Relaxed structures from a DFT study of interstitial Ni at the intrinsic stacking fault on (111) in Si (Fd-3m)

They can include metastable forms, forms that only their symmetry keeps from distorting, and reference structures, such as a clean host or a free molecule. Many lattices were held, and may come from another functional. Learned potentials proposed many of the starting structures, and made any amorphous part.

A periodic cell with the fault and a point defect at one site (1 Ni and 192 Si atoms), relaxed in r2SCAN:
193
Lattice="11.54 -6.6626 0 0 13.3252 0 0 0 25.1684" pbc="T T T"
Si 5.767 -3.33 2.333
Si 9.614 -3.329 2.333
Si -0.001 0 2.334
Si 3.849 0.001 2.334
Si 7.692 0 2.335
Si 1.924 3.334 2.333
Si 5.771 3.333 2.332
Si 9.615 3.329 2.333
Si -0.001 6.661 2.332
Si 3.846 6.663 2.334
Si 7.69 6.663 2.334
Si 1.924 9.992 2.333
Si 7.689 -4.439 3.112
Si 1.925 -1.111 3.114
Si 5.77 -1.11 3.121
Si 9.616 -1.109 3.121
Si -0.001 2.223 3.114
Si 3.85 2.224 3.111
Si 7.692 2.221 3.121
Si 1.923 5.553 3.12
Si 5.768 5.552 3.121
Si 9.614 5.552 3.114
Si -0.001 8.879 3.112
Si 3.847 8.883 3.121
Si 7.683 -4.436 5.462
Si 1.926 -1.112 5.468
Si 5.77 -1.11 5.477
Si 9.615 -1.109 5.477
Si -0.001 2.225 5.467
Si 3.856 2.227 5.462
Si 7.693 2.221 5.477
Si 1.923 5.553 5.476
Si 5.769 5.553 5.477
Si 9.613 5.551 5.468
Si 0 8.873 5.462
Si 3.847 8.883 5.477
Si 9.605 -5.545 6.231
Si 1.934 1.118 6.231
Si 0 11.092 6.231
Si 3.847 -2.221 6.26
Si 7.694 -2.22 6.262
Si 5.769 1.111 6.261
Si 9.616 1.112 6.261
Si 0 4.443 6.26
Si 3.846 4.442 6.261
Si 7.692 4.442 6.26
Si 1.923 7.774 6.261
Si 5.77 7.773 6.262
Si 9.59 -5.537 8.576
Si 3.847 -2.221 8.615
Si 7.695 -2.222 8.617
Si 1.949 1.126 8.576
Si 5.767 1.11 8.617
Si 9.616 1.113 8.617
Si -0.001 4.442 8.614
Si 3.844 4.441 8.617
Si 7.693 4.442 8.615
Si 1.923 7.776 8.617
Si 5.771 7.772 8.617
Si 0 11.074 8.576
Si 0 0 9.226
Si 5.771 -3.331 9.405
Si 9.619 -3.332 9.409
Si 3.844 -0.001 9.409
Si 7.693 0.001 9.404
Si 1.92 3.331 9.409
Si 5.769 3.332 9.404
Si 9.616 3.335 9.409
Si 0 6.664 9.404
Si 3.846 6.663 9.404
Si 7.695 6.661 9.41
Si 1.924 9.997 9.409
Si 0 0 11.534
Si 5.773 -3.333 11.777
Si 9.625 -3.346 11.787
Si 3.829 0 11.787
Si 7.693 0 11.777
Si 1.914 3.317 11.787
Si 5.766 3.33 11.776
Si 9.624 3.347 11.787
Si 0 6.667 11.776
Si 3.846 6.663 11.777
Si 7.71 6.663 11.787
Si 1.915 10.009 11.787
Si 9.667 -5.581 12.543
Si 1.872 1.081 12.543
Si 0 11.162 12.543
Si 3.849 -2.222 12.567
Si 7.699 -2.225 12.568
Si 5.762 1.108 12.567
Si 9.617 1.118 12.567
Si -0.001 4.445 12.567
Si 3.839 4.437 12.567
Si 7.69 4.44 12.567
Si 1.922 7.781 12.567
Si 5.777 7.77 12.568
Ni 0.005 0.002 13.753
Si 3.85 -2.223 14.937
Si 7.7 -2.225 14.939
Si 5.761 1.107 14.939
Si 9.616 1.119 14.939
Si -0.001 4.447 14.936
Si 3.839 4.438 14.938
Si 7.688 4.439 14.937
Si 1.922 7.782 14.939
Si 5.777 7.77 14.939
Si 9.667 -5.581 14.966
Si 1.871 1.081 14.966
Si -0.001 11.164 14.965
Si 5.774 -3.333 15.726
Si 9.627 -3.344 15.715
Si 3.829 -0.003 15.716
Si 7.692 0.001 15.726
Si 1.912 3.319 15.715
Si 5.765 3.329 15.726
Si 9.622 3.348 15.715
Si -0.001 6.668 15.725
Si 3.846 6.663 15.725
Si 7.71 6.66 15.715
Si 1.917 10.01 15.715
Si 11.538 -6.662 15.968
Si 5.769 -3.331 18.08
Si 9.615 -3.334 18.075
Si 3.844 0.002 18.075
Si 7.692 0 18.08
Si 1.923 3.328 18.074
Si 5.769 3.331 18.079
Si 9.619 3.332 18.074
Si -0.001 6.663 18.079
Si 3.846 6.663 18.079
Si 7.694 6.665 18.075
Si 1.919 9.994 18.075
Si -0.001 0 18.256
Si 7.693 -4.442 18.865
Si 1.949 -1.126 18.904
Si 5.767 -1.109 18.862
Si 9.616 -1.113 18.862
Si 3.845 2.221 18.865
Si 7.694 2.222 18.861
Si -0.001 2.251 18.904
Si 9.589 5.536 18.904
Si 1.923 5.55 18.861
Si 5.771 5.553 18.862
Si -0.001 8.884 18.865
Si 3.844 8.885 18.862
Si 7.692 -4.442 21.221
Si 5.769 -1.111 21.219
Si 9.615 -1.111 21.219
Si 3.846 2.221 21.221
Si 7.692 2.221 21.219
Si 11.539 2.22 21.221
Si 1.922 5.552 21.219
Si 5.769 5.552 21.219
Si 3.845 8.884 21.219
Si 11.539 -4.429 21.251
Si 1.933 -1.117 21.251
Si 9.604 5.545 21.251
Si 9.613 -5.551 22.014
Si 3.855 -2.226 22.02
Si 7.693 -2.22 22.005
Si 1.925 1.112 22.014
Si 5.769 1.11 22.004
Si 9.615 1.11 22.004
Si 3.846 4.442 22.004
Si 7.682 4.436 22.02
Si 11.539 4.438 22.014
Si -0.001 4.453 22.019
Si 1.923 7.773 22.004
Si 5.768 7.773 22.005
Si 9.614 -5.551 24.368
Si 3.85 -2.223 24.37
Si 7.692 -2.22 24.361
Si 1.924 1.111 24.368
Si 5.77 1.111 24.361
Si 9.615 1.11 24.36
Si -0.001 4.447 24.369
Si 3.846 4.443 24.36
Si 7.688 4.439 24.37
Si 1.923 7.772 24.36
Si 5.768 7.773 24.361
Si -0.001 11.102 24.368
Si 5.771 -3.332 25.149
Si 9.615 -3.329 25.148
Si -0.001 0 25.148
Si 3.848 0 25.148
Si 7.692 0 25.147
Si 1.923 3.334 25.147
Si 5.767 3.33 25.148
Si 9.614 3.329 25.148
Si -0.001 6.665 25.148
Si 3.846 6.663 25.147
Si 7.69 6.662 25.148
Si 1.924 9.992 25.148

A periodic cell with the fault and a point defect at one site (1 Ni and 192 Si atoms), relaxed in r2SCAN:
193
Lattice="11.54 -6.6626 0 0 13.3252 0 0 0 25.1684" pbc="T T T"
Si 5.769 -3.331 2.332
Si 9.616 -3.331 2.332
Si 0 0.001 2.33
Si 3.846 0.001 2.333
Si 7.691 0.001 2.33
Si 1.923 3.332 2.333
Si 5.769 3.331 2.333
Si 9.616 3.332 2.332
Si -0.001 6.663 2.332
Si 3.846 6.661 2.33
Si 7.693 6.663 2.332
Si 1.923 9.994 2.332
Si 7.693 -4.441 3.116
Si 1.922 -1.11 3.116
Si 5.769 -1.11 3.116
Si 9.614 -1.109 3.114
Si -0.001 2.221 3.116
Si 3.846 2.221 3.117
Si 7.693 2.221 3.116
Si 1.923 5.553 3.117
Si 5.769 5.553 3.117
Si 9.618 5.554 3.114
Si 0 8.884 3.116
Si 3.846 8.882 3.114
Si 7.693 -4.441 5.471
Si 1.923 -1.11 5.471
Si 5.769 -1.11 5.471
Si 9.613 -1.108 5.468
Si 0 2.222 5.471
Si 3.847 2.221 5.471
Si 7.693 2.222 5.471
Si 1.923 5.553 5.471
Si 5.77 5.553 5.472
Si 9.62 5.555 5.468
Si 0 8.884 5.47
Si 3.846 8.88 5.468
Si 11.535 -2.217 6.248
Si 7.698 4.445 6.248
Si 3.846 11.099 6.247
Si 9.616 -5.55 6.256
Si 7.693 -2.221 6.256
Si 1.924 1.111 6.255
Si 5.769 1.111 6.256
Si 9.617 1.112 6.256
Si 3.846 4.442 6.256
Si 1.922 7.774 6.256
Si 5.771 7.774 6.256
Si 0 11.104 6.256
Si 9.614 -5.548 8.61
Si 7.692 -2.223 8.61
Si 11.53 -2.215 8.598
Si 1.926 1.113 8.608
Si 5.766 1.113 8.609
Si 9.618 1.114 8.61
Si 3.846 4.439 8.608
Si 7.702 4.448 8.598
Si 1.92 7.774 8.611
Si 5.773 7.774 8.611
Si 0.001 11.102 8.61
Si 3.846 11.094 8.598
Si 5.768 -3.331 9.402
Si 9.617 -3.329 9.402
Si 0.001 0.002 9.386
Si 3.846 -0.013 9.385
Si 7.692 0.002 9.386
Si 11.539 0 9.402
Si 1.911 3.339 9.385
Si 5.782 3.339 9.384
Si 9.616 3.334 9.402
Si 3.847 6.662 9.386
Si 7.694 6.662 9.402
Si 1.924 9.994 9.402
Si 3.847 -0.049 11.745
Si 1.88 3.356 11.746
Si 5.812 3.355 11.745
Si 5.768 -3.329 11.776
Si 9.616 -3.331 11.776
Si 7.703 -0.004 11.753
Si 9.616 3.333 11.775
Si 0 6.661 11.776
Si 3.848 6.674 11.753
Si 7.693 6.662 11.776
Si 11.532 6.658 11.753
Si 1.923 9.994 11.776
Ni 3.847 2.221 12.168
Si 9.617 -5.552 12.564
Si 7.692 -2.218 12.564
Si 11.529 -2.216 12.587
Si 1.881 1.086 12.594
Si 5.813 1.085 12.594
Si 9.616 1.111 12.564
Si 7.702 4.447 12.586
Si 3.847 4.491 12.595
Si 1.924 7.772 12.564
Si 5.77 7.774 12.564
Si -0.001 11.106 12.564
Si 3.845 11.093 12.587
Si 7.694 -2.22 14.938
Si 9.615 1.109 14.937
Si 11.538 4.443 14.937
Si 1.924 7.773 14.938
Si 5.768 7.773 14.937
Si 9.616 7.771 14.938
Si 3.846 -2.219 14.954
Si 1.911 1.103 14.955
Si 5.782 1.103 14.955
Si 0.001 4.441 14.954
Si 7.691 4.441 14.953
Si 3.846 4.455 14.955
Si 5.773 -3.332 15.729
Si 9.614 -3.334 15.729
Si 3.847 0.004 15.731
Si 7.702 -0.006 15.742
Si 1.926 3.329 15.731
Si 5.767 3.329 15.731
Si 9.618 3.329 15.729
Si 0 6.666 15.729
Si 3.846 6.673 15.741
Si 7.692 6.666 15.729
Si 11.53 6.657 15.742
Si 1.92 9.994 15.729
Si 5.77 -3.332 18.084
Si 9.615 -3.333 18.083
Si 3.845 0 18.083
Si 7.697 -0.003 18.092
Si 1.923 3.33 18.084
Si 5.768 3.33 18.084
Si 9.616 3.33 18.083
Si -0.001 6.663 18.083
Si 3.846 6.668 18.092
Si 7.692 6.663 18.083
Si 11.534 6.659 18.092
Si 1.921 9.993 18.083
Si 7.692 -4.442 18.868
Si 11.539 -4.442 18.867
Si 1.922 -1.111 18.868
Si 5.769 -1.111 18.867
Si 9.62 -1.113 18.871
Si 3.846 2.22 18.868
Si 7.693 2.22 18.868
Si 9.612 5.55 18.871
Si 1.922 5.552 18.867
Si 5.769 5.552 18.868
Si -0.001 8.883 18.868
Si 3.846 8.887 18.871
Si 7.692 -4.442 21.223
Si 11.538 -4.442 21.222
Si 1.922 -1.111 21.222
Si 5.769 -1.111 21.222
Si 9.618 -1.112 21.225
Si 3.845 2.22 21.222
Si 7.692 2.221 21.223
Si 1.922 5.552 21.222
Si 5.769 5.552 21.223
Si 9.614 5.551 21.225
Si -0.001 8.883 21.223
Si 3.846 8.885 21.225
Si 9.616 -5.553 22.006
Si 3.846 -2.22 22.008
Si 7.693 -2.221 22.006
Si 1.922 1.11 22.005
Si 5.769 1.11 22.006
Si 9.616 1.11 22.006
Si 0 4.441 22.009
Si 3.846 4.441 22.006
Si 7.691 4.441 22.009
Si 1.923 7.773 22.007
Si 5.769 7.773 22.007
Si -0.001 11.104 22.007
Si 9.616 -5.552 24.361
Si 3.846 -2.22 24.363
Si 7.692 -2.221 24.361
Si 1.922 1.111 24.36
Si 5.768 1.111 24.361
Si 9.616 1.11 24.361
Si 0 4.441 24.363
Si 3.845 4.441 24.361
Si 7.692 4.441 24.363
Si 1.922 7.773 24.361
Si 5.769 7.773 24.362
Si -0.001 11.104 24.361
Si 5.769 -3.331 25.145
Si 9.616 -3.332 25.145
Si 0 0 25.144
Si 3.845 0 25.146
Si 7.692 0 25.144
Si 1.923 3.331 25.146
Si 5.769 3.331 25.146
Si 9.616 3.331 25.146
Si -0.001 6.663 25.145
Si 3.846 6.662 25.144
Si 7.693 6.663 25.146
Si 1.923 9.994 25.145

A periodic cell with the fault and a point defect at one site (1 Ni and 192 Si atoms), relaxed in r2SCAN:
193
Lattice="11.54 -6.6626 0 0 13.3252 0 0 0 25.1684" pbc="T T T"
Si 9.613 -3.33 2.328
Si 0 0 2.326
Si 3.846 0.001 2.331
Si 7.693 0 2.326
Si 11.537 0.001 2.328
Si 1.924 3.331 2.331
Si 5.769 3.331 2.331
Si 9.619 3.332 2.328
Si 3.846 6.662 2.326
Si 7.695 6.664 2.328
Si 1.923 9.991 2.328
Si 5.77 9.991 2.328
Si 7.693 -4.442 3.118
Si 11.537 -4.441 3.108
Si 5.771 -1.114 3.108
Si 9.615 -1.11 3.113
Si 3.846 2.221 3.122
Si 7.696 2.221 3.108
Si 1.921 5.554 3.108
Si 5.772 5.554 3.108
Si 9.618 5.553 3.114
Si 0 8.883 3.118
Si 3.846 8.882 3.114
Si 1.922 12.212 3.108
Si 7.693 -4.442 5.475
Si 11.535 -4.445 5.46
Si 5.774 -1.114 5.46
Si 9.614 -1.11 5.469
Si 3.846 2.221 5.48
Si 7.698 2.218 5.46
Si 1.923 5.557 5.46
Si 5.77 5.558 5.46
Si 9.618 5.553 5.469
Si 0 8.883 5.475
Si 3.846 8.881 5.469
Si 1.918 12.211 5.46
Si 3.846 -2.219 6.238
Si 1.913 1.104 6.24
Si 5.78 1.105 6.241
Si 0.002 4.44 6.238
Si 7.691 4.44 6.239
Si 3.847 4.453 6.241
Si 9.617 -5.553 6.259
Si 7.694 -2.221 6.259
Si 9.617 1.109 6.259
Si 1.924 7.773 6.259
Si 5.769 7.773 6.259
Si -0.001 11.104 6.259
Si 9.62 -5.553 8.615
Si 7.69 -2.217 8.615
Si 11.524 -2.213 8.588
Si 1.893 1.092 8.588
Si 5.8 1.092 8.589
Si 9.613 1.11 8.615
Si 7.707 4.45 8.588
Si 3.846 4.477 8.589
Si 1.925 7.768 8.615
Si 5.768 7.769 8.615
Si 0.001 11.108 8.615
Si 3.845 11.086 8.588
Ni 3.846 2.221 9.168
Si 9.614 -3.331 9.399
Si 3.847 -0.058 9.428
Si 7.696 -0.001 9.422
Si 11.539 0 9.399
Si 9.618 3.332 9.399
Si 1.874 3.36 9.428
Si 5.819 3.359 9.429
Si 3.847 6.665 9.422
Si 7.695 6.663 9.399
Si 11.538 6.661 9.422
Si 1.923 9.991 9.399
Si 5.769 9.993 9.399
Si 9.617 -3.329 11.773
Si 0.001 0.001 11.789
Si 3.847 -0.014 11.792
Si 7.692 0.001 11.789
Si 11.538 -0.001 11.773
Si 1.911 3.339 11.792
Si 5.783 3.338 11.792
Si 9.616 3.333 11.773
Si 3.847 6.661 11.789
Si 7.695 6.661 11.773
Si 1.926 9.993 11.773
Si 5.768 9.993 11.773
Si 9.615 -5.549 12.568
Si 7.692 -2.224 12.568
Si 11.53 -2.215 12.582
Si 1.925 1.112 12.57
Si 5.767 1.112 12.571
Si 9.618 1.113 12.568
Si 3.846 4.439 12.571
Si 7.704 4.448 12.582
Si 1.919 7.773 12.568
Si 5.773 7.773 12.568
Si 0.002 11.101 12.568
Si 3.847 11.092 12.582
Si 9.616 -5.551 14.94
Si 7.692 -2.222 14.94
Si 1.924 1.111 14.941
Si 5.769 1.111 14.941
Si 9.617 1.112 14.94
Si 3.847 4.441 14.941
Si 1.922 7.773 14.94
Si 5.771 7.773 14.94
Si 0.001 11.103 14.94
Si 11.535 -2.218 14.95
Si 7.698 4.444 14.95
Si 3.847 11.099 14.95
Si 5.772 -3.333 15.733
Si 9.614 -3.332 15.732
Si 0 0 15.727
Si 3.847 -0.001 15.729
Si 7.694 0 15.727
Si 1.922 3.332 15.73
Si 5.771 3.332 15.73
Si 9.62 3.331 15.733
Si -0.001 6.665 15.733
Si 3.847 6.663 15.727
Si 7.695 6.665 15.733
Si 1.922 9.992 15.732
Si 5.771 -3.332 18.085
Si 9.615 -3.332 18.085
Si -0.001 0 18.081
Si 3.846 0 18.082
Si 7.693 0 18.081
Si 1.923 3.332 18.082
Si 5.77 3.331 18.083
Si 9.617 3.331 18.085
Si 0 6.664 18.085
Si 3.846 6.663 18.081
Si 7.693 6.664 18.085
Si 1.922 9.993 18.085
Si 7.693 -4.442 18.869
Si 1.923 -1.11 18.865
Si 5.77 -1.11 18.865
Si 9.616 -1.11 18.866
Si 0 2.221 18.865
Si 3.846 2.221 18.866
Si 7.693 2.221 18.865
Si 1.923 5.552 18.865
Si 5.77 5.552 18.866
Si 9.617 5.552 18.866
Si 0 8.884 18.869
Si 3.846 8.883 18.866
Si 7.693 -4.442 21.222
Si 1.923 -1.11 21.22
Si 5.769 -1.11 21.22
Si 9.616 -1.11 21.221
Si 0 2.221 21.22
Si 3.846 2.221 21.22
Si 7.692 2.221 21.22
Si 1.923 5.552 21.22
Si 5.769 5.552 21.22
Si 9.616 5.552 21.221
Si 0 8.883 21.222
Si 3.846 8.883 21.221
Si 9.617 -5.552 22.004
Si 3.846 -2.221 22.005
Si 7.692 -2.22 22.004
Si 1.923 1.111 22.004
Si 5.769 1.111 22.004
Si 9.616 1.111 22.004
Si 0 4.442 22.005
Si 3.846 4.442 22.004
Si 7.693 4.442 22.005
Si 1.923 7.773 22.004
Si 5.77 7.772 22.004
Si 0 11.105 22.004
Si 9.617 -5.552 24.358
Si 3.846 -2.221 24.36
Si 7.692 -2.221 24.358
Si 1.923 1.111 24.359
Si 5.769 1.111 24.359
Si 9.615 1.111 24.358
Si -0.001 4.442 24.36
Si 3.846 4.441 24.359
Si 7.693 4.442 24.36
Si 1.923 7.772 24.358
Si 5.77 7.772 24.358
Si 0.001 11.104 24.358
Si 9.615 -3.331 25.142
Si 0 0 25.141
Si 3.846 0 25.144
Si 7.693 0 25.141
Si 11.538 0.001 25.142
Si 1.923 3.331 25.144
Si 5.769 3.331 25.144
Si 9.618 3.332 25.142
Si 3.846 6.662 25.141
Si 7.695 6.664 25.142
Si 1.923 9.992 25.142
Si 5.77 9.992 25.142

A periodic cell with the fault and a point defect at one site (1 Ni and 192 Si atoms), relaxed in r2SCAN:
193
Lattice="11.54 -6.6626 0 0 13.3252 0 0 0 25.1684" pbc="T T T"
Si 9.601 -3.323 2.321
Si 3.843 0.001 2.326
Si 7.687 0.003 2.336
Si 11.533 0.003 2.336
Si 1.917 3.338 2.326
Si 5.773 3.34 2.321
Si 9.61 3.333 2.336
Si 3.841 6.666 2.336
Si 7.686 6.665 2.336
Si 11.531 6.663 2.326
Si 1.917 9.985 2.321
Si 5.764 9.996 2.336
Si 7.687 -4.44 3.122
Si 11.523 -4.433 3.09
Si 5.764 -1.108 3.12
Si 9.61 -1.108 3.122
Si 3.851 2.23 3.09
Si 7.687 2.223 3.121
Si 11.534 2.224 3.122
Si 1.917 5.555 3.12
Si 5.764 5.555 3.121
Si 9.61 5.554 3.12
Si 3.84 8.886 3.122
Si 1.917 12.204 3.09
Si 11.507 -4.424 5.437
Si 3.867 2.239 5.437
Si 1.917 12.187 5.437
Si 7.689 -4.44 5.479
Si 5.764 -1.108 5.476
Si 9.612 -1.109 5.479
Si 7.685 2.223 5.479
Si 11.533 2.225 5.479
Si 1.917 5.554 5.476
Si 5.762 5.554 5.479
Si 9.611 5.555 5.476
Si 3.84 8.888 5.479
Si 1.918 1.113 6.086
Si 3.842 -2.215 6.267
Si 7.687 -2.218 6.262
Si 11.537 -2.219 6.266
Si 5.762 1.111 6.266
Si 9.61 1.113 6.262
Si 3.838 4.444 6.266
Si 7.687 4.444 6.262
Si 11.533 4.447 6.266
Si 1.917 7.775 6.262
Si 5.764 7.776 6.262
Si 9.612 7.773 6.266
Si 1.914 1.11 8.374
Si 9.627 -5.547 8.626
Si 3.829 -2.206 8.626
Si 7.683 -2.216 8.616
Si 5.747 1.116 8.625
Si 9.61 1.112 8.615
Si -0.001 4.428 8.626
Si 3.835 4.428 8.625
Si 7.692 4.447 8.615
Si 1.917 7.77 8.615
Si 5.763 7.775 8.615
Si 0.005 11.118 8.626
Si 5.757 -3.325 9.402
Si 9.606 -3.327 9.404
Si 0.044 0.03 9.375
Si 3.79 0.032 9.375
Si 7.68 0.006 9.402
Si 11.534 -0.006 9.402
Si 1.918 3.275 9.375
Si 5.769 3.336 9.404
Si 9.617 3.338 9.402
Si 3.84 6.656 9.402
Si 7.695 6.669 9.402
Si 1.918 9.991 9.404
Ni 1.928 1.12 10.589
Si 5.758 -3.324 11.773
Si 9.609 -3.327 11.774
Si 0.046 0.031 11.796
Si 3.791 0.032 11.797
Si 7.681 0.006 11.773
Si 11.536 -0.006 11.773
Si 1.919 3.275 11.798
Si 5.768 3.335 11.773
Si 9.618 3.338 11.773
Si 3.841 6.657 11.773
Si 7.695 6.669 11.773
Si 1.918 9.993 11.774
Si 9.629 -5.55 12.553
Si 3.832 -2.203 12.553
Si 7.685 -2.216 12.564
Si 5.747 1.113 12.554
Si 9.612 1.113 12.564
Si 0.004 4.429 12.554
Si 3.834 4.429 12.554
Si 7.691 4.446 12.564
Si 1.918 7.771 12.564
Si 5.765 7.776 12.564
Si 0.003 11.121 12.553
Si 1.916 1.111 12.807
Si 9.614 -5.548 14.931
Si 3.839 -2.218 14.931
Si 7.688 -2.218 14.936
Si 11.535 -2.221 14.931
Si 5.763 1.115 14.931
Si 9.612 1.113 14.936
Si 3.843 4.442 14.931
Si 7.689 4.445 14.936
Si 11.538 4.445 14.931
Si 1.919 7.775 14.936
Si 5.765 7.776 14.936
Si 1.919 1.113 15.114
Si 5.764 -3.327 15.724
Si 9.612 -3.328 15.726
Si 7.687 0.004 15.724
Si 11.536 0 15.724
Si 5.766 3.334 15.726
Si 9.614 3.335 15.723
Si 3.842 6.663 15.724
Si 7.691 6.667 15.723
Si 1.919 9.997 15.725
Si 3.869 -0.013 15.764
Si 1.919 3.365 15.764
Si 11.509 6.65 15.764
Si 5.764 -3.329 18.079
Si 9.611 -3.329 18.08
Si 3.853 -0.004 18.11
Si 7.688 0.002 18.079
Si 11.535 0.002 18.079
Si 1.918 3.346 18.109
Si 5.766 3.334 18.081
Si 9.612 3.334 18.079
Si 3.842 6.665 18.079
Si 7.688 6.666 18.079
Si 11.524 6.658 18.11
Si 1.918 9.995 18.08
Si 7.687 -4.439 18.864
Si 11.532 -4.437 18.873
Si 5.775 -1.113 18.879
Si 9.612 -1.107 18.864
Si 3.845 2.225 18.873
Si 7.689 2.223 18.864
Si 11.534 2.223 18.864
Si 9.602 5.549 18.879
Si 1.918 5.566 18.879
Si 5.765 5.556 18.864
Si 3.842 8.885 18.864
Si 1.918 12.213 18.873
Si 11.532 -4.438 21.226
Si 5.768 -1.11 21.229
Si 9.61 -1.107 21.22
Si 3.843 2.224 21.226
Si 7.688 2.224 21.22
Si 11.533 2.223 21.22
Si 1.917 5.559 21.229
Si 5.765 5.556 21.22
Si 9.607 5.553 21.229
Si 3.841 8.885 21.22
Si 7.686 8.886 21.22
Si 1.917 12.215 21.226
Si 7.689 -2.22 22.008
Si 11.533 -2.216 22.007
Si 1.918 1.113 22.006
Si 5.767 1.113 22.007
Si 9.611 1.113 22.006
Si 3.842 4.447 22.007
Si 7.686 4.443 22.008
Si 11.532 4.443 22.007
Si 1.917 7.778 22.008
Si 5.764 7.776 22.006
Si 9.608 7.775 22.007
Si 3.842 11.105 22.007
Si 7.685 -2.217 24.361
Si 11.532 -2.216 24.361
Si 1.917 1.113 24.361
Si 5.766 1.114 24.361
Si 9.61 1.113 24.362
Si 3.842 4.447 24.361
Si 7.689 4.446 24.36
Si 11.533 4.442 24.361
Si 1.916 7.773 24.36
Si 5.763 7.776 24.362
Si 9.608 7.776 24.361
Si 3.841 11.104 24.361
Si 9.606 -3.326 25.14
Si 3.842 0.002 25.141
Si 7.688 0.003 25.148
Si 11.533 0.004 25.149
Si 1.917 3.336 25.141
Si 5.768 3.337 25.139
Si 9.61 3.333 25.148
Si 3.84 6.666 25.148
Si 7.686 6.665 25.148
Si 11.532 6.664 25.141
Si 1.917 9.992 25.14
Si 5.764 9.996 25.149
